Relaxed crystal structures

GaVO4 (Cmcm), relaxed in r2SCAN+U:
{"group": "Cmcm", "cell": {"a": 5.577, "b": 8.197, "c": 6.017}, "sites": [["Ga", "4a", 0, 0, 0], ["V", "4c", 0, 0.3578, 0.25], ["O", "8f", 0, 0.2378, 0.0295], ["O", "8g", 0.2662, 0.4794, 0.25]]}

AuVO4 (C2/c), relaxed in r2SCAN+U:
{"group": "C2/c", "cell": {"a": 8.976, "b": 4.568, "c": 9.014, "beta": 90.16}, "sites": [["Au", "4c", 0.25, 0.25, 0], ["V", "4e", 0, 0.4917, 0.25], ["O", "8f", 0.062, 0.2705, 0.1095], ["O", "8f", 0.1413, 0.7126, 0.3122]]}

RhVO4 (I41md), relaxed in r2SCAN+U:
{"group": "I4_1md", "cell": {"a": 6.476, "c": 5.795}, "sites": [["Rh", "4a", 0, 0, 0], ["V", "4a", 0, 0, 0.5169], ["O", "8b", 0, 0.2998, 0.9827], ["O", "8b", 0, 0.3091, 0.5213]]}

AuVO3 (Pnna), relaxed in r2SCAN+U:
{"group": "Pnna", "cell": {"a": 6.258, "b": 5.471, "c": 11.877}, "sites": [["Au", "4a", 0, 0, 0], ["V", "4d", 0.0867, 0.25, 0.25], ["O", "4c", 0.25, 0, 0.2902], ["O", "8e", 0.93, 0.1731, 0.1423]]}

AgAuV2O6 (C2/c), relaxed in r2SCAN+U:
{"group": "C2/c", "cell": {"a": 12.136, "b": 9.725, "c": 5.621, "beta": 116.3}, "sites": [["Ag", "4e", 0, 0.9361, 0.25], ["Au", "4e", 0, 0.2427, 0.25], ["V", "8f", 0.3228, 0.0868, 0.2603], ["O", "8f", 0.1731, 0.0815, 0.1144], ["O", "8f", 0.3695, 0.2499, 0.3723], ["O", "8f", 0.3738, 0.038, 1.0192]]}

AuVMoO6 (P21/m), relaxed in r2SCAN+U:
{"group": "P2_1/m", "cell": {"a": 9.479, "b": 3.648, "c": 8.145, "beta": 107.51}, "sites": [["Au", "2e", 0.1966, 0.25, 0.0088], ["V", "2e", 0.9334, 0.25, 0.6119], ["Mo", "2e", 0.5593, 0.25, 0.3481], ["O", "2e", 0.7514, 0.25, 0.5725], ["O", "2e", 0.0071, 0.25, 0.8247], ["O", "2e", 0.0365, 0.25, 0.4361], ["O", "2e", 0.6728, 0.25, 0.2239], ["O", "2e", 0.3846, 0.25, 0.1942], ["O", "2e", 0.448, 0.25, 0.5772]]}

AgAuV2Mo2O12 (P2/c), relaxed in r2SCAN+U:
{"group": "P2/c", "cell": {"a": 6.918, "b": 7.28, "c": 9.803, "beta": 107.62}, "sites": [["Au", "2e", 0, 0.1218, 0.25], ["Ag", "2e", 0, 0.641, 0.25], ["V", "4g", 0.6452, 0.8737, 0.9309], ["Mo", "4g", 0.6387, 0.3735, 0.9278], ["O", "4g", 0.7162, 0.8766, 0.7798], ["O", "4g", 0.6874, 0.3744, 0.7613], ["O", "4g", 0.8539, 0.8566, 0.0581], ["O", "4g", 0.8698, 0.3937, 0.0517], ["O", "4g", 0.4306, 0.8759, 0.0547], ["O", "4g", 0.4515, 0.3743, 0.0653]]}

AgAuV2O6 (Cmcm), relaxed in r2SCAN+U:
{"group": "Cmcm", "cell": {"a": 12.78, "b": 8.785, "c": 5.806}, "sites": [["Ag", "4c", 0, 0.1108, 0.25], ["Au", "4c", 0, 0.7762, 0.25], ["V", "8g", 0.2119, 0.5996, 0.25], ["O", "8e", 0.3295, 0, 0], ["O", "8g", 0.1557, 0.7752, 0.25], ["O", "8g", 0.1622, 0.1268, 0.25]]}

RhVO4 (Cmcm), relaxed in r2SCAN+U:
{"group": "Cmcm", "cell": {"a": 5.556, "b": 8.369, "c": 6.201}, "sites": [["Rh", "4a", 0, 0, 0], ["V", "4c", 0, 0.3534, 0.25], ["O", "8f", 0, 0.2355, 0.0353], ["O", "8g", 0.2345, 0.9778, 0.25]]}

IrVO4 (Cmcm), relaxed in r2SCAN+U:
{"group": "Cmcm", "cell": {"a": 5.532, "b": 8.43, "c": 6.357}, "sites": [["Ir", "4a", 0, 0, 0], ["V", "4c", 0, 0.352, 0.25], ["O", "8f", 0, 0.2324, 0.0417], ["O", "8g", 0.2297, 0.9745, 0.25]]}

RhVO4 (P21), relaxed in r2SCAN+U:
{"group": "P2_1", "cell": {"a": 5.816, "b": 4.628, "c": 5.358, "beta": 122.54}, "sites": [["V", "2a", 0.2351, 0.979, 0.7669], ["Rh", "2a", 0.7523, 0.0246, 0.7444], ["O", "2a", 0.1285, 0.2067, 0.9643], ["O", "2a", 0.9189, 0.8127, 0.5457], ["O", "2a", 0.4124, 0.7129, 0.0564], ["O", "2a", 0.618, 0.345, 0.4455]]}

RhVO4 (P2/c), relaxed in r2SCAN+U:
{"group": "P2/c", "cell": {"a": 4.364, "b": 5.551, "c": 4.893, "beta": 89.69}, "sites": [["Rh", "2f", 0.5, 0.6487, 0.25], ["V", "2e", 0, 0.1604, 0.25], ["O", "4g", 0.2243, 0.1076, 0.9296], ["O", "4g", 0.2537, 0.3765, 0.4079]]}
